Relaxed structures: CuPd(110) on Sc2Si2O7(111) (thortveitite structure)

The metal film is strained to fit the substrate, and the learned potential PET-MAD placed it. DFT then relaxed the substrate's upper half and the film's two nearest planes, with the rest of the film rigid.

The interface (40 Cu, 63 O, 40 Pd, 18 Sc and 18 Si atoms), relaxed in r2SCAN+rVV10:
179
Lattice="5.3419 0 0 -2.2662 22.5605 0 0 0 27.8048" pbc="T T F"
O 1.073 7.024 5.5
O 0.318 14.544 5.5
O -0.438 22.064 5.5
O 0.232 3.63 5.749
O -0.524 11.15 5.749
O -1.279 18.67 5.749
Sc 1.671 4.913 6.073
Sc 0.916 12.433 6.073
Sc 0.16 19.953 6.073
O 4.245 1.321 6.229
O 3.49 8.841 6.229
O 2.735 16.361 6.229
Si 2.969 0.265 6.411
Si 2.214 7.785 6.411
Si 1.458 15.305 6.411
O 3.025 3.629 6.473
O 2.27 11.149 6.473
O 1.514 18.669 6.473
Si 4.458 2.968 6.692
O 3.117 6.455 6.745
Si 3.702 10.488 6.692
O 2.361 13.975 6.745
Si 2.947 18.008 6.692
O 1.606 21.495 6.745
Sc -0.407 7.149 7.118
Sc -1.162 14.669 7.118
Sc -1.918 22.189 7.118
O 1.961 0.955 7.489
O 1.205 8.476 7.489
O 0.45 15.996 7.489
O 0.691 5.547 7.778
O -0.064 13.067 7.778
O -0.819 20.587 7.778
O 4.944 2.961 8.274
O 4.189 10.481 8.274
O 3.433 18.001 8.274
O 5.195 0.275 9.023
O 4.439 7.796 9.023
O 3.684 15.316 9.023
Sc 1.249 1.953 9.075
Sc 0.494 9.473 9.075
Sc -0.262 16.993 9.075
O 2.205 3.898 9.331
Si 1.313 5.262 9.255
O 1.45 11.418 9.331
Si 0.558 12.782 9.255
O 0.695 18.939 9.331
Si -0.198 20.302 9.255
O 2.259 6.495 9.672
O 1.504 14.015 9.672
O 0.749 21.536 9.672
O 2.34 9.061 10.036
Si 3.988 0.179 10.109
O 3.083 1.533 10.111
Sc 4.005 3.44 10.126
Si 3.226 7.705 10.102
Sc 3.253 10.936 10.148
Si 2.478 15.218 10.115
O 1.58 16.573 10.077
Sc 2.499 18.457 10.111
O -1.486 20.151 10.248
O 0.03 5.116 10.26
O -0.72 12.63 10.268
O 0.301 2.429 10.981
O -0.432 9.921 11.022
O -1.192 17.442 10.968
O 3.825 7.374 11.579
O 3.086 14.9 11.601
O 2.337 22.416 11.587
O 3.3 4.404 11.771
O 2.584 11.908 11.801
O 1.836 19.405 11.762
Sc -0.426 5.769 12.162
Sc -1.162 13.271 12.176
Sc -1.916 20.789 12.151
O -0.039 21.409 12.444
Si 0.588 2.445 12.601
O 1.422 6.42 12.573
Si 0.086 9.881 12.587
O 0.699 13.889 12.577
Si -0.8 17.447 12.561
O 1.536 9.254 12.751
Si 0.807 20.062 12.818
Si 2.289 5.059 12.854
Si 1.573 12.543 12.898
O 0.533 16.656 12.888
O 1.828 1.557 13.024
O 0.974 4.053 13.001
O -0.51 19.073 12.964
O 0.272 11.514 13.06
Sc 3.377 0.466 13.277
Sc 2.776 7.958 13.398
Sc 1.966 15.486 13.384
O 4.613 2.065 13.452
O 3.318 17.026 13.521
O 4.364 9.208 13.606
O 3.483 5.756 13.768
O 2.754 13.267 13.81
O 1.978 20.733 13.774
Cu 3.404 17.689 15.546
Cu 4.299 1.896 15.621
Cu -0.805 8.749 15.736
Pd -0.696 19.995 15.744
Cu 2.074 20.026 15.666
Pd 0.775 22.262 15.744
Pd 1.582 1.904 15.791
Pd 0.712 17.756 15.772
Cu -1.886 22.241 15.781
Pd 3.662 6.392 15.903
Pd 0.227 11 15.919
Pd 3.76 13.264 15.894
Cu -0.448 15.526 15.91
Pd -0.02 4.123 15.969
Cu 2.667 4.122 15.954
Cu 1.036 6.339 15.953
Pd 1.848 8.658 15.959
Cu 2.896 10.926 15.978
Cu 1.08 13.315 15.984
Pd 2.16 15.522 16.025
Pd 2.335 18.666 17.778
Pd 4.664 0.483 17.893
Cu -0.427 18.686 17.949
Pd 0.861 20.804 17.923
Cu -1.724 20.869 17.911
Cu 1.905 0.465 17.954
Cu 0.581 2.654 18.028
Pd 3.264 2.708 17.961
Pd -0.111 7.337 17.993
Cu 2.566 7.271 18.022
Cu 0.782 9.642 18.045
Pd 3.5 9.583 18.045
Cu -0.945 11.917 18.01
Pd -1.617 16.463 18.011
Pd 1.598 4.985 18.089
Cu 4.259 5.005 18.065
Pd 1.743 11.911 18.059
Pd 0.004 14.213 18.066
Cu 2.698 14.19 18.089
Cu 0.993 16.563 18.07
Pd 1.858 1.691 20.17
Cu 4.529 1.691 20.17
Pd 0.029 3.947 20.17
Cu 2.7 3.947 20.17
Cu 0.87 6.203 20.17
Pd 3.542 6.203 20.17
Pd 1.712 8.459 20.17
Cu 4.383 8.459 20.17
Pd -0.117 10.715 20.17
Cu 2.554 10.715 20.17
Cu 0.725 12.971 20.17
Pd 3.396 12.971 20.17
Cu -1.104 15.227 20.17
Pd 1.567 15.227 20.17
Pd -0.263 17.483 20.17
Cu 2.408 17.483 20.17
Cu 0.579 19.739 20.17
Pd 3.25 19.74 20.17
Cu -1.25 21.995 20.17
Pd 1.421 21.995 20.17
Pd 0.102 0.563 22.267
Cu 2.773 0.563 22.267
Cu 0.943 2.819 22.267
Pd 3.614 2.819 22.267
Pd 1.785 5.075 22.267
Cu 4.456 5.075 22.267
Pd -0.044 7.331 22.267
Cu 2.627 7.331 22.267
Cu 0.798 9.587 22.267
Pd 3.469 9.587 22.267
Cu -1.032 11.843 22.267
Pd 1.639 11.843 22.267
Pd -0.19 14.099 22.267
Cu 2.481 14.099 22.267
Cu 0.652 16.355 22.267
Pd 3.323 16.355 22.267
Cu -1.177 18.611 22.267
Pd 1.494 18.611 22.267
Pd -0.336 20.867 22.267
Cu 2.336 20.867 22.267

The substrate's slab alone (63 O, 18 Sc and 18 Si atoms), relaxed in r2SCAN+rVV10:
99
Lattice="5.3419 0 0 -2.2662 22.5605 0 0 0 27.8048" pbc="T T F"
O 1.073 7.024 5.5
O 0.318 14.544 5.5
O -0.438 22.064 5.5
O 0.232 3.63 5.749
O -0.524 11.15 5.749
O -1.279 18.67 5.749
Sc 1.671 4.913 6.073
Sc 0.916 12.433 6.073
Sc 0.16 19.953 6.073
O 4.245 1.321 6.229
O 3.49 8.841 6.229
O 2.735 16.361 6.229
Si 2.969 0.265 6.412
Si 2.214 7.785 6.412
Si 1.458 15.305 6.412
O 3.025 3.629 6.473
O 2.27 11.149 6.473
O 1.514 18.669 6.473
Si 4.458 2.968 6.692
O 3.117 6.455 6.745
Si 3.702 10.488 6.692
O 2.361 13.975 6.745
Si 2.947 18.008 6.692
O 1.606 21.495 6.745
Sc -0.407 7.149 7.118
Sc -1.162 14.669 7.118
Sc -1.918 22.189 7.118
O 1.961 0.955 7.489
O 1.205 8.476 7.489
O 0.45 15.996 7.489
O 0.691 5.547 7.778
O -0.064 13.067 7.778
O -0.819 20.587 7.778
O 4.944 2.961 8.274
O 4.189 10.481 8.274
O 3.433 18.001 8.274
O 5.195 0.275 9.023
O 4.439 7.796 9.023
O 3.684 15.316 9.023
Sc 1.249 1.953 9.075
Sc 0.494 9.473 9.075
Sc -0.262 16.993 9.075
O 2.205 3.898 9.331
Si 1.313 5.262 9.255
O 1.45 11.418 9.331
Si 0.558 12.782 9.255
O 0.695 18.939 9.331
Si -0.198 20.302 9.255
O 2.259 6.495 9.672
O 1.504 14.015 9.672
O 0.749 21.536 9.672
Si 3.982 0.182 10.088
O 3.094 1.54 10.078
Sc 4.014 3.433 10.15
Si 3.225 7.703 10.086
O 2.34 9.061 10.069
Si 2.47 15.223 10.086
O 1.584 16.581 10.072
Sc 3.258 10.951 10.153
Sc 2.503 18.471 10.151
O 0.027 5.116 10.262
O -0.728 12.635 10.262
O -1.484 20.155 10.261
O 0.341 2.44 11.004
O -0.413 9.957 11.011
O -1.167 17.477 11.008
O 3.846 7.366 11.551
O 3.092 14.887 11.551
O 2.338 22.408 11.553
O 3.319 4.387 11.814
O 2.566 11.909 11.815
O 1.81 19.427 11.813
Sc -0.431 5.731 12.194
Sc -1.187 13.251 12.193
Sc -1.944 20.769 12.194
O 1.404 6.415 12.512
O 0.649 13.932 12.507
O -0.105 21.445 12.507
Si 0.737 2.415 12.617
Si 0.012 9.929 12.615
Si -0.754 17.447 12.616
O 2.098 1.648 12.92
Si 2.301 5.088 12.873
O 1.402 9.205 12.886
Si 1.547 12.608 12.874
O 0.623 16.707 12.901
Si 0.792 20.121 12.875
O 1.015 4.05 13.069
O 0.262 11.566 13.074
O -0.493 19.082 13.074
Sc 3.544 0.45 13.232
Sc 2.811 7.97 13.235
Sc 2.049 15.488 13.235
O 4.875 1.852 13.514
O 4.188 9.322 13.532
O 3.406 16.857 13.523
O 3.425 5.861 13.799
O 2.667 13.386 13.8
O 1.913 20.896 13.801

The strained film alone (40 Cu and 40 Pd atoms), relaxed in r2SCAN+rVV10:
80
Lattice="5.3419 0 0 -2.2662 22.5605 0 0 0 27.8048" pbc="T T F"
Pd 0.705 22.266 15.616
Cu 4.114 1.907 15.743
Pd -0.742 20.045 15.683
Cu -2.032 22.23 15.683
Pd 1.412 1.893 15.787
Pd 0.721 17.828 15.804
Cu 2.038 20.056 15.814
Pd -0.123 4.122 15.91
Cu 2.581 4.099 15.856
Cu 0.955 6.36 15.934
Pd 3.587 6.372 15.939
Pd 1.891 8.664 15.927
Pd 0.14 10.961 15.936
Pd 3.814 13.282 15.916
Pd 2.19 15.553 15.881
Cu 3.406 17.816 15.916
Cu -0.758 8.645 15.956
Cu 2.833 10.981 15.975
Cu 1.151 13.273 15.973
Cu -0.472 15.598 15.959
Cu 1.767 0.494 17.897
Pd 4.548 0.483 17.86
Cu -0.603 18.71 17.947
Cu -1.901 20.86 17.862
Pd 0.656 20.883 17.898
Cu 0.454 2.67 18.026
Pd 3.129 2.715 17.971
Pd 1.563 4.977 18.038
Cu 2.512 7.282 18.035
Cu 0.785 9.576 18.026
Cu -0.989 11.9 18.023
Cu 2.615 14.186 18.016
Cu 0.916 16.489 18.003
Pd 2.077 18.687 18.003
Cu 4.211 4.959 18.05
Pd -0.132 7.267 18.067
Pd 3.471 9.586 18.063
Pd 1.694 11.885 18.076
Pd -0.039 14.189 18.072
Pd 3.602 16.452 18.065
Pd 1.858 1.691 20.17
Cu 4.529 1.691 20.17
Pd 0.029 3.947 20.17
Cu 2.7 3.947 20.17
Cu 0.87 6.203 20.17
Pd 3.542 6.203 20.17
Pd 1.712 8.459 20.17
Cu 4.383 8.459 20.17
Pd -0.117 10.715 20.17
Cu 2.554 10.715 20.17
Cu 0.725 12.971 20.17
Pd 3.396 12.971 20.17
Cu -1.104 15.227 20.17
Pd 1.567 15.227 20.17
Pd -0.263 17.483 20.17
Cu 2.408 17.483 20.17
Cu 0.579 19.739 20.17
Pd 3.25 19.74 20.17
Cu -1.25 21.995 20.17
Pd 1.421 21.995 20.17
Pd 0.102 0.563 22.267
Cu 2.773 0.563 22.267
Cu 0.943 2.819 22.267
Pd 3.614 2.819 22.267
Pd 1.785 5.075 22.267
Cu 4.456 5.075 22.267
Pd -0.044 7.331 22.267
Cu 2.627 7.331 22.267
Cu 0.798 9.587 22.267
Pd 3.469 9.587 22.267
Cu -1.032 11.843 22.267
Pd 1.639 11.843 22.267
Pd -0.19 14.099 22.267
Cu 2.481 14.099 22.267
Cu 0.652 16.355 22.267
Pd 3.323 16.355 22.267
Cu -1.177 18.611 22.267
Pd 1.494 18.611 22.267
Pd -0.336 20.867 22.267
Cu 2.336 20.867 22.267

The substrate's slab alone (63 O, 18 Sc and 18 Si atoms), relaxed in r2SCAN+rVV10:
99
Lattice="5.3419 0 0 -2.2662 22.5605 0 0 0 27.8048" pbc="T T F"
O 1.073 7.024 5.5
O 0.318 14.544 5.5
O -0.438 22.064 5.5
O 0.232 3.63 5.749
O -0.524 11.15 5.749
O -1.279 18.67 5.749
Sc 1.671 4.913 6.073
Sc 0.916 12.433 6.073
Sc 0.16 19.953 6.073
O 4.245 1.321 6.229
O 3.49 8.841 6.229
O 2.735 16.361 6.229
Si 2.969 0.265 6.412
Si 2.214 7.785 6.412
Si 1.458 15.305 6.412
O 3.025 3.629 6.473
O 2.27 11.149 6.473
O 1.514 18.669 6.473
Si 4.458 2.968 6.692
O 3.117 6.455 6.745
Si 3.702 10.488 6.692
O 2.361 13.975 6.745
Si 2.947 18.008 6.692
O 1.606 21.495 6.745
Sc -0.407 7.149 7.118
Sc -1.162 14.669 7.118
Sc -1.918 22.189 7.118
O 1.961 0.955 7.489
O 1.205 8.476 7.489
O 0.45 15.996 7.489
O 0.691 5.547 7.778
O -0.064 13.067 7.778
O -0.819 20.587 7.778
O 4.944 2.961 8.274
O 4.189 10.481 8.274
O 3.433 18.001 8.274
O 5.195 0.275 9.023
O 4.439 7.796 9.023
O 3.684 15.316 9.023
Sc 1.249 1.953 9.075
Sc 0.494 9.473 9.075
Sc -0.262 16.993 9.075
O 2.205 3.898 9.331
Si 1.313 5.262 9.255
O 1.45 11.418 9.331
Si 0.558 12.782 9.255
O 0.695 18.939 9.331
Si -0.198 20.302 9.255
O 2.259 6.495 9.672
O 1.504 14.015 9.672
O 0.749 21.536 9.672
Si 3.98 0.183 10.085
O 3.094 1.541 10.067
Sc 4.014 3.432 10.147
Si 3.225 7.703 10.085
O 2.339 9.061 10.067
Sc 3.259 10.952 10.147
Si 2.47 15.223 10.085
O 1.584 16.582 10.067
Sc 2.503 18.472 10.147
O 0.026 5.114 10.261
O -0.729 12.634 10.261
O -1.485 20.154 10.261
O 0.342 2.437 11.008
O -0.414 9.957 11.008
O -1.169 17.477 11.008
O 3.847 7.368 11.55
O 3.092 14.888 11.55
O 2.337 22.408 11.55
O 3.319 4.392 11.81
O 2.563 11.912 11.81
O 1.808 19.432 11.81
Sc -0.432 5.73 12.193
Sc -1.188 13.25 12.193
Sc -1.943 20.771 12.193
O 1.403 6.417 12.511
O 0.648 13.937 12.511
O -0.107 21.457 12.511
Si 0.763 2.411 12.615
Si 0.007 9.931 12.615
Si -0.748 17.451 12.615
O 2.149 1.682 12.892
Si 2.302 5.09 12.872
O 1.393 9.202 12.892
Si 1.547 12.61 12.872
O 0.638 16.723 12.892
Si 0.791 20.131 12.872
O 1.016 4.05 13.07
O 0.26 11.57 13.07
O -0.495 19.091 13.07
Sc 3.562 0.452 13.236
Sc 2.806 7.972 13.236
Sc 2.051 15.492 13.236
O 4.933 1.812 13.53
O 4.178 9.332 13.53
O 3.422 16.853 13.53
O 3.425 5.862 13.799
O 2.669 13.382 13.799
O 1.914 20.902 13.799

The strained film alone (40 Cu and 40 Pd atoms), relaxed in r2SCAN+rVV10:
80
Lattice="5.3419 0 0 -2.2662 22.5605 0 0 0 27.8048" pbc="T T F"
Cu 2.021 0.446 16.029
Cu 0.192 2.702 16.03
Cu 3.705 4.958 16.03
Cu 1.875 7.214 16.03
Cu 0.046 9.47 16.03
Cu 3.559 11.726 16.029
Cu 1.73 13.982 16.029
Cu -0.099 16.238 16.03
Cu 3.413 18.494 16.029
Cu 1.584 20.75 16.03
Pd 4.692 0.446 16.081
Pd 2.863 2.702 16.082
Pd 1.034 4.958 16.081
Pd 4.546 7.214 16.081
Pd 2.717 9.47 16.081
Pd 0.888 11.726 16.081
Pd -0.941 13.982 16.082
Pd 2.571 16.238 16.081
Pd 0.742 18.494 16.082
Pd -1.087 20.75 16.082
Pd 1.107 1.574 18.16
Cu 3.778 1.574 18.177
Cu 1.948 3.83 18.177
Pd 4.62 3.83 18.16
Cu 0.119 6.086 18.177
Pd 2.79 6.086 18.16
Pd 0.961 8.342 18.16
Cu 3.632 8.342 18.177
Pd -0.868 10.598 18.16
Cu 1.803 10.598 18.177
Cu -0.026 12.854 18.177
Pd 2.645 12.854 18.16
Pd 0.815 15.11 18.16
Cu 3.486 15.11 18.177
Pd -1.014 17.366 18.16
Cu 1.657 17.366 18.177
Cu -0.172 19.622 18.177
Pd 2.499 19.622 18.16
Cu -2.001 21.878 18.177
Pd 0.67 21.878 18.16
Cu 2.022 0.446 20.296
Pd 4.693 0.446 20.296
Cu 0.193 2.702 20.296
Pd 2.864 2.702 20.296
Pd 1.035 4.959 20.296
Cu 3.706 4.958 20.296
Cu 1.877 7.215 20.296
Pd 4.548 7.215 20.296
Cu 0.047 9.471 20.296
Pd 2.718 9.471 20.296
Pd 0.889 11.727 20.296
Cu 3.56 11.727 20.296
Pd -0.94 13.983 20.296
Cu 1.731 13.983 20.296
Cu -0.098 16.239 20.296
Pd 2.573 16.239 20.296
Pd 0.743 18.495 20.296
Cu 3.415 18.495 20.296
Pd -1.086 20.751 20.296
Cu 1.585 20.751 20.296
Pd 1.108 1.574 22.394
Cu 3.779 1.574 22.394
Cu 1.95 3.83 22.394
Pd 4.62 3.83 22.394
Cu 0.12 6.087 22.394
Pd 2.791 6.087 22.394
Pd 0.962 8.343 22.394
Cu 3.633 8.343 22.394
Pd -0.867 10.599 22.394
Cu 1.804 10.599 22.394
Cu -0.025 12.855 22.394
Pd 2.645 12.855 22.394
Pd 0.816 15.111 22.394
Cu 3.487 15.111 22.394
Pd -1.013 17.367 22.394
Cu 1.658 17.367 22.394
Cu -0.171 19.623 22.394
Pd 2.5 19.623 22.394
Cu -2 21.879 22.394
Pd 0.671 21.879 22.394
